Relaxed surfaces of Y2TiO5 (Pnma)

Miller indices refer to the conventional cell with roughly a = 10.3 Å, b = 3.7 Å, c = 11.2 Å. A slab's termination, or an adsorbate's site, needn't be the most stable one. Unless it was free, the lattice is the bulk crystal's, which may come from another functional.

A (103) slab (60 O, 12 Ti and 24 Y atoms), relaxed in r2SCAN with the first 32 atoms held:
96
Lattice="3.6872 0 0 0 32.9945 0 0 0 25.4021" pbc="T T F"
O 0.922 8.23 11.173
O 0.922 18.847 11.278
O 0.922 30.267 11.343
O 2.765 5.319 11.609
Y 2.765 20.249 11.625
O 0.922 21.706 11.569
Ti 2.765 30.851 11.587
Y 2.765 9.451 11.696
O 0.922 2.021 12.185
O 0.922 24.383 12.406
O 0.922 13.245 12.51
Y 0.922 28.199 12.511
O 2.765 32.343 12.545
Y 0.922 6.401 12.586
O 0.922 15.969 12.589
Ti 2.765 24.988 12.592
Y 2.765 3.32 12.816
Ti 0.922 17.728 12.81
O 2.765 26.747 12.813
O 0.922 10.372 12.858
Y 2.765 14.517 12.891
O 2.765 29.471 12.892
O 2.765 18.333 12.997
O 2.765 7.701 13.217
Y 0.922 0.27 13.706
O 0.922 4.402 13.793
Ti 0.922 11.865 13.815
O 2.765 21.01 13.833
Y 0.922 22.467 13.777
O 2.765 12.449 14.059
O 2.765 23.869 14.124
O 2.765 1.491 14.229
O 0.922 20.449 7.543
O 0.922 31.49 7.623
O 0.922 9.234 7.778
Ti 2.765 20.938 8.036
Y 2.765 10.56 8.187
O 0.922 15.156 8.215
O 0.922 11.927 8.261
Y 2.765 32.481 8.256
O 2.765 28.53 8.351
Ti 2.765 15.251 8.764
O 0.922 25.35 8.754
O 2.765 22.419 8.888
O 0.922 3.678 9.043
O 0.922 6.315 8.976
Y 0.922 29.601 8.954
O 2.765 17.041 9.146
O 0.922 0.756 9.213
Ti 0.922 8.078 9.238
Y 0.922 18.341 9.2
Y 2.765 26.596 9.292
O 2.765 19.692 9.352
Y 2.765 4.837 9.466
O 2.765 8.694 9.494
O 2.765 30.999 9.728
Y 0.922 23.683 10.05
Ti 0.922 2.211 10.229
O 2.765 14.271 10.232
Y 0.922 12.612 10.264
O 2.765 11.34 10.389
O 2.765 2.764 10.539
O 0.922 27.617 10.458
O 2.765 24.67 10.748
O 0.922 18.046 14.654
O 0.922 6.957 14.863
O 2.765 15.099 14.944
O 0.922 31.375 15.013
Y 2.765 30.104 15.138
Ti 2.765 7.51 15.173
O 0.922 28.445 15.171
Y 2.765 19.033 15.352
O 0.922 11.716 15.674
O 0.922 1.028 15.908
Y 0.922 4.884 15.936
Y 0.922 16.12 16.11
O 0.922 23.023 16.051
Ti 2.765 1.644 16.164
O 2.765 8.966 16.189
Y 2.765 24.374 16.202
O 0.922 25.675 16.256
O 2.765 3.406 16.426
O 2.765 6.043 16.359
Y 2.765 13.114 16.448
O 0.922 20.297 16.514
O 2.765 17.366 16.648
Ti 0.922 27.465 16.638
Y 0.922 10.234 17.146
O 0.922 14.186 17.051
O 2.765 30.788 17.141
O 2.765 27.559 17.187
Y 0.922 32.156 17.215
Ti 0.922 21.778 17.366
O 2.765 0.488 17.624
O 2.765 11.226 17.779
O 2.765 22.267 17.859

A (211) slab (80 O, 16 Ti and 32 Y atoms), relaxed in r2SCAN:
128
Lattice="11.8314 0 0 -2.2981 12.4906 0 0 0 27.8537" pbc="T T F"
O 8.285 0.996 7.578
O 7.935 4.165 7.941
Y 4.265 12.205 8.128
O 9.942 7.634 8.446
O 8.832 10.73 8.522
O 5.976 1.666 8.572
Ti 7.689 2.534 8.589
O 0.038 1.454 8.775
Y 9.921 0.084 8.95
Y 8.329 6.148 8.918
Ti 9.194 9.213 9.347
O 3.079 2.285 9.403
O 0.8 5.031 9.433
O 1.747 8.427 9.353
O 7.652 8.161 9.457
O 5.673 11.592 9.506
O 9.236 2.2 9.643
Y 11.052 3.498 9.708
Ti 1.575 1.353 9.763
Y -0.174 7.03 9.757
O 2.799 11.754 9.82
O 9.92 5.452 10.174
O -0.89 9.2 10.274
Y 0.957 10.428 10.307
O 4.803 8.664 10.416
O 6.927 2.969 10.489
Y 2.591 4.309 10.468
Ti 3.106 8.086 10.54
Y 5.025 1.584 10.626
O 6.785 5.945 10.69
O -0.211 12.371 10.676
O 0.995 2.643 10.946
O 10.047 0.174 11.285
O 2.776 6.48 11.289
O 8.597 9.717 11.257
Y 4.493 10.935 11.259
O 4.602 3.734 11.375
Y 6.844 8.182 11.495
Ti 6.385 4.446 11.55
O 2.59 9.486 11.622
Y 8.561 1.99 11.794
O 10.546 3.305 11.865
O 6.68 0.65 12.06
O -0.293 7.03 12.063
O 6.344 10.252 12.345
Ti 8.014 11.213 12.271
O 7.959 4.078 12.546
Y 9.784 5.484 12.465
O 0.444 10.383 12.463
O 2.018 4.208 12.595
Y -1.438 8.989 12.557
Ti 0.387 3.243 12.738
O 3.908 1.346 12.846
O 8.69 7.455 12.922
O 9.712 11.158 13.116
Y -0.201 12.467 13.09
Y 1.513 6.336 13.307
O 5.726 4.892 13.381
O 5.527 7.939 13.538
Ti 2.025 9.995 13.462
O 3.769 10.706 13.496
Y 3.906 3.479 13.727
O -0.194 4.756 13.729
O 0.776 1.86 13.752
Y 5.627 0.452 14.127
O 8.758 2.071 14.102
O 7.429 11.665 14.124
O 1.709 8.482 14.316
O 3.466 5.716 14.358
Ti 5.211 6.426 14.392
Y 5.723 10.086 14.546
O 1.509 11.53 14.473
O 9.354 5.264 14.737
Y 7.436 3.954 14.764
O -1.455 8.967 14.932
O 5.626 2.585 15.007
Ti 9.146 0.688 15.116
Y 8.673 7.433 15.297
O 5.218 12.213 15.259
O -0.724 12.343 15.308
O 6.792 6.038 15.391
Y 9.282 10.937 15.388
O 0.891 6.169 15.509
Ti -0.779 5.208 15.583
O 2.853 3.281 15.793
O 7.528 9.392 15.79
O 10.818 0.626 15.988
Y 0.972 1.941 16.06
O 4.646 6.936 16.232
Ti 0.85 11.976 16.303
Y 0.391 8.24 16.358
O 4.932 0.197 16.478
O -0.513 3.757 16.568
Y 2.742 5.487 16.595
O 10.469 6.705 16.597
O 4.459 9.941 16.565
O 8.538 1.288 16.908
Y 4.509 2.347 17.227
O 7.446 4.05 17.177
O 0.45 10.477 17.164
Ti 4.13 8.336 17.314
O 2.606 0.962 17.365
O 2.432 7.757 17.437
Y 4.644 12.113 17.386
Y 6.278 5.994 17.546
O 8.126 7.221 17.58
O 9.146 10.969 17.68
O 4.436 4.667 18.033
Y 10.313 0.433 18.146
Ti 7.959 2.578 18.09
Y 7.409 9.391 18.097
O 0.297 1.731 18.211
O 1.562 4.829 18.348
O -0.417 8.26 18.397
O 6.435 11.39 18.42
O 6.455 1.646 18.451
Ti 9.873 7.209 18.507
O 5.489 7.994 18.501
Y -0.387 3.847 18.904
Y -1.094 10.274 18.935
O 9.495 2.477 19.079
Ti 1.844 1.397 19.265
O 3.557 2.265 19.281
O 10.235 5.692 19.332
O 9.125 8.788 19.407
Y 2.97 4.216 19.726
O -0.699 12.256 19.912
O 1.249 2.935 20.276

A (311) slab (100 O, 20 Ti and 40 Y atoms), relaxed in r2SCAN:
160
Lattice="11.8314 0 0 -3.4472 14.7441 0 0 0 29.4773" pbc="T T F"
O -0.041 4.686 7.519
O 0.52 1.806 8.288
O 6.731 13.159 8.465
Ti -0.147 3.617 8.771
O 7.06 9.938 8.801
O 4.17 2.837 8.94
Y 10.642 0.582 8.977
O 10.017 2.658 9.097
O 4.962 6.473 9.201
Y 3.408 4.88 9.399
Ti 6.451 11.686 9.408
Y 5.29 8.699 9.465
O 4.761 10.847 9.552
Y 2.154 1.533 9.67
O -0.353 14.269 9.736
O 1.558 3.776 9.79
O -1.17 10.674 9.815
O 7.151 3.47 9.954
Ti 5.507 2.739 10.176
O 9.974 7.586 10.182
Y 8.697 9.413 10.211
O 1.897 11.599 10.257
Y -1.974 12.863 10.307
O 0.375 0.114 10.409
O -0.868 4.65 10.543
Y 6.694 5.725 10.497
O 8.035 11.582 10.51
O 9.059 0.772 10.773
O 6.828 8.036 10.849
Ti 0.379 10.778 10.788
Y 1.437 13.781 10.873
Y 9.232 3.152 11.042
O 4.882 4.268 11.009
O 5.146 1.327 11.224
O 5.746 12.537 11.182
Ti 10.322 6.302 11.296
O 2.781 5.61 11.419
O 3.957 8.824 11.353
O 8.648 5.346 11.522
Y 3.878 11.196 11.559
O -0.183 12.274 11.69
O 2.004 2.048 11.929
O 3.436 13.458 11.896
Ti 5.213 14.219 11.906
Y 0.868 4.143 11.952
Y 2.096 7.655 12.049
O 0.873 9.551 12.016
O 0.219 6.392 12.174
O 8.753 9.888 12.488
O -2.449 13.112 12.473
Y 0.252 0.657 12.601
O 11.02 2.717 12.645
Ti 4.249 5.279 12.612
O 6.025 5.934 12.592
Y 7.391 11.868 12.647
Y 5.647 8.284 12.878
O 0.858 14.149 12.975
O 6.793 14.061 12.952
O 9.74 7.044 13.099
Y 3.802 1.626 13.22
O 7.83 3.303 13.164
O 5.565 10.559 13.174
Ti -0.77 13.227 13.32
O 3.761 6.9 13.455
O 8.001 0.285 13.609
O 3.84 3.964 13.709
Y 8.081 5.587 13.758
Ti 9.141 8.737 13.785
O 2.758 11.417 13.83
O 2.103 0.159 14.003
O 7.512 7.786 14.088
O 1.585 7.942 14.154
Y 2.761 13.689 14.223
Ti 7.495 1.999 14.297
O 0.841 4.594 14.332
Y 0.954 10.128 14.342
O 5.745 1.282 14.401
Y -0.28 6.603 14.501
O -0.977 8.847 14.596
O -0.373 12.076 14.588
O -0.172 0.902 14.882
O 7.608 12.417 14.889
Y 10.962 3.146 14.976
O 9.841 5.155 15.145
O 4.938 8.467 15.077
Y 6.281 14.365 15.135
Ti 3.187 7.75 15.18
O 9.097 1.807 15.323
Y 4.474 10.805 15.254
O 3.171 1.963 15.389
O 8.579 9.59 15.475
O 4.477 13.076 15.648
Ti 1.542 1.012 15.692
Y 2.601 4.162 15.719
O 6.842 5.785 15.769
O 2.681 9.464 15.868
O 6.921 2.849 16.023
Ti 8.005 11.266 16.157
O 2.852 6.446 16.313
Y 6.88 8.123 16.257
O 1.67 13.934 16.303
O 0.942 2.705 16.379
O 6.378 10.344 16.502
O 0.442 10.432 16.525
Y 5.035 1.465 16.599
O -0.338 7.032 16.833
Y -0.156 12.625 16.83
O 4.657 3.815 16.885
Ti 6.433 4.47 16.865
Y -1.401 9.092 16.876
O -2.147 11.382 17.004
O -1.517 14.605 16.989
O 10.463 3.357 17.303
Y 8.587 2.094 17.428
O 9.809 0.198 17.461
Y 9.814 5.606 17.526
O 8.678 7.701 17.548
Ti 2.022 10.275 17.571
O 3.799 11.035 17.581
O 7.418 12.219 17.788
Y 3.357 13.297 17.918
O 2.034 4.403 17.955
O 6.725 0.925 18.125
O 7.901 4.139 18.059
Ti 0.361 3.447 18.181
O 5.536 8.422 18.254
O 1.489 11.956 18.296
Y 1.45 6.597 18.435
O 5.801 5.481 18.468
O 3.854 1.713 18.628
Y 5.798 10.712 18.604
O 1.623 8.977 18.705
Ti 6.857 13.715 18.69
O -0.281 5.099 18.935
Y 3.989 4.024 18.98
O -0.799 12.911 18.967
O -1.524 9.635 19.069
Y -2.622 11.63 19.17
O 5.338 12.894 19.221
Y 1.985 0.336 19.266
O 0.708 2.163 19.295
Ti 5.175 7.01 19.301
O 3.531 6.279 19.523
O 9.125 5.973 19.687
O 7.588 10.224 19.742
O 8.405 13.819 19.663
Y 8.528 8.216 19.807
O 2.474 13.646 19.925
Y 5.392 1.05 20.012
Y 7.274 4.87 20.078
Ti 0.784 12.807 20.069
O 5.72 3.276 20.276
O 0.665 7.091 20.38
O 6.512 6.912 20.537
Y 0.041 9.167 20.5
Ti -1.002 6.132 20.706
O 0.175 14.556 20.676
O 0.504 11.334 21.012
O -1.669 7.943 21.189
O -1.109 5.063 21.959

A (102) slab (60 O, 12 Ti and 24 Y atoms), relaxed in r2SCAN with the first 44 atoms held:
96
Lattice="3.6872 0 0 0 23.5384 0 0 0 30.4405" pbc="T T F"
O 2.765 17.081 12.048
Y 0.922 18.562 11.967
O 2.765 11.256 12.197
Y 0.922 12.705 12.36
O 2.765 19.762 12.534
O 2.765 5.159 12.589
O 0.922 8.102 12.593
O 2.765 22.654 12.62
O 0.922 1.812 12.664
O 2.765 14.039 12.913
Y 2.765 9.231 13.293
Y 2.765 3.002 13.483
Y 0.922 6.083 13.716
Y 0.922 23.392 13.907
O 0.922 18.584 14.286
O 2.765 7.273 14.535
O 2.765 0.982 14.606
O 0.922 3.926 14.611
O 0.922 9.968 14.579
O 0.922 12.861 14.665
Y 2.765 19.918 14.839
O 0.922 21.367 15.002
Y 2.765 14.061 15.232
O 0.922 15.542 15.151
Ti 0.922 17.248 15.633
Ti 0.922 11.301 15.749
O 2.765 17.819 15.908
O 0.922 6.327 16.059
O 2.765 11.842 16.078
O 0.922 0.35 16.229
Ti 2.765 6.868 16.388
Ti 2.765 0.921 16.505
Y 0.922 4.108 16.905
O 2.765 2.627 16.986
O 2.765 20.34 17.136
Y 0.922 21.789 17.298
O 2.765 5.308 17.472
O 2.765 14.243 17.527
O 0.922 17.187 17.532
O 2.765 8.201 17.558
O 0.922 10.896 17.603
O 2.765 23.123 17.852
Y 2.765 18.316 18.231
Y 2.765 12.086 18.422
O 0.922 22.529 7.619
O 0.922 16.192 7.789
O 2.765 19.486 7.844
Y 2.765 23.383 8.394
Y 2.765 17.448 8.485
Y 0.922 20.435 8.647
Y 0.922 14.519 9.066
O 0.922 9.633 9.433
O 0.922 0.982 9.552
O 2.765 21.692 9.615
O 2.765 15.337 9.701
O 0.922 3.904 9.796
O 0.922 18.263 9.755
Y 2.765 10.804 9.987
O 0.922 12.345 9.959
O 0.922 6.52 10.131
Y 2.765 4.968 10.391
Ti 0.922 8.205 10.674
Ti 0.922 2.272 10.757
O 2.765 8.747 10.983
O 0.922 20.773 11.127
O 2.765 2.788 11.151
O 0.922 14.842 11.344
Ti 2.765 21.3 11.453
Ti 2.765 15.391 11.62
Y 0.922 15.177 18.645
Y 0.922 9.019 18.874
O 2.765 16.354 19.285
O 0.922 3.943 19.393
O 0.922 19.285 19.358
O 2.765 10.116 19.549
O 0.922 13.056 19.552
O 0.922 21.887 19.655
Y 2.765 5.605 19.867
O 0.922 6.916 19.852
Y 2.765 23.069 20.064
O 0.922 0.996 20.304
Ti 0.922 2.757 20.736
Ti 0.922 20.297 20.733
O 0.922 15.673 20.885
O 0.922 9.502 21.139
Ti 2.765 16.315 21.182
O 2.765 20.931 21.188
O 2.765 2.979 21.27
Ti 2.765 10.118 21.514
O 2.765 18.033 21.501
Y 0.922 13.536 21.774
O 2.765 6.147 21.895
O 2.765 11.832 21.982
Y 0.922 7.485 22.158
O 2.765 14.633 22.302
O 2.765 8.751 22.776

A (011) slab (60 O, 12 Ti and 24 Y atoms), relaxed in r2SCAN:
96
Lattice="10.3401 0 0 0 11.8314 0 0 0 27.8632" pbc="T T F"
O 7.671 0.349 7.656
O 7.839 6.265 7.656
Ti 8.563 1.683 8.39
Ti 6.947 7.599 8.39
O 0.014 1.901 8.52
O 5.156 7.817 8.52
O 7.638 3.238 8.741
O 7.872 9.154 8.741
Y 8.675 5.161 9.379
Y 6.835 11.077 9.379
O 8.099 1.014 10.094
O 7.411 6.93 10.094
O 5.325 0.732 10.171
O 10.185 6.648 10.171
Y 0.976 2.295 10.399
Y 4.194 8.211 10.399
Y 6.433 2.584 10.565
Y 9.077 8.5 10.565
O 2.541 3.867 10.818
O 2.629 9.782 10.818
O 10.096 3.927 11.024
O 5.414 9.842 11.024
O 7.378 4.64 11.213
O 8.132 10.556 11.213
Y 1.247 5.641 11.546
Y 3.923 11.557 11.546
Ti 8.59 0.425 11.875
O 10.31 0.815 11.897
O 2.528 1.52 11.914
Ti 6.92 6.34 11.875
O 5.2 6.731 11.897
O 2.642 7.436 11.914
O 7.697 2.057 12.31
O 7.813 7.972 12.31
O 5.07 2.848 12.402
Ti 3.324 3.218 12.414
O 0.1 8.764 12.402
Ti 1.846 9.134 12.414
Y 8.862 3.932 12.934
Y 6.648 9.848 12.934
O 2.859 4.915 13.164
O 2.311 10.831 13.164
O 0.057 5.606 13.465
O 5.113 11.522 13.465
O 7.594 5.787 13.599
O 7.916 11.702 13.599
Y 1.224 0.902 13.789
Y 3.946 6.818 13.789
Y 6.394 1.566 14.074
Y 9.116 7.482 14.074
O 2.746 2.597 14.264
O 2.424 8.513 14.264
O 10.283 2.778 14.398
O 5.227 8.694 14.398
O 7.481 3.469 14.699
O 8.029 9.385 14.699
Y 1.478 4.452 14.929
Y 3.692 10.368 14.929
Ti 7.016 5.166 15.449
Ti 8.494 11.082 15.449
O 5.27 5.536 15.461
O 10.24 11.452 15.461
O 2.527 0.412 15.553
O 2.643 6.327 15.553
O 7.698 0.948 15.949
O 7.812 6.864 15.949
O 5.14 1.654 15.966
Ti 3.42 2.044 15.988
O 0.03 7.569 15.966
Ti 1.75 7.96 15.988
Y 9.093 2.743 16.317
Y 6.417 8.659 16.317
O 2.962 3.744 16.65
O 2.208 9.66 16.65
O 0.244 4.458 16.839
O 4.926 10.373 16.839
O 7.799 4.517 17.045
O 7.711 10.433 17.045
Y 3.907 5.8 17.298
Y 1.263 11.716 17.298
Y 6.146 0.173 17.464
Y 9.364 6.089 17.464
O 0.155 1.736 17.693
O 5.015 7.652 17.693
O 2.929 1.454 17.769
O 2.241 7.37 17.769
Y 1.665 3.223 18.484
Y 3.505 9.139 18.484
O 2.702 5.146 19.122
O 2.468 11.062 19.122
O 5.184 0.567 19.343
O 10.326 6.483 19.343
Ti 3.393 0.786 19.473
Ti 1.777 6.701 19.473
O 2.501 2.12 20.207
O 2.669 8.035 20.207
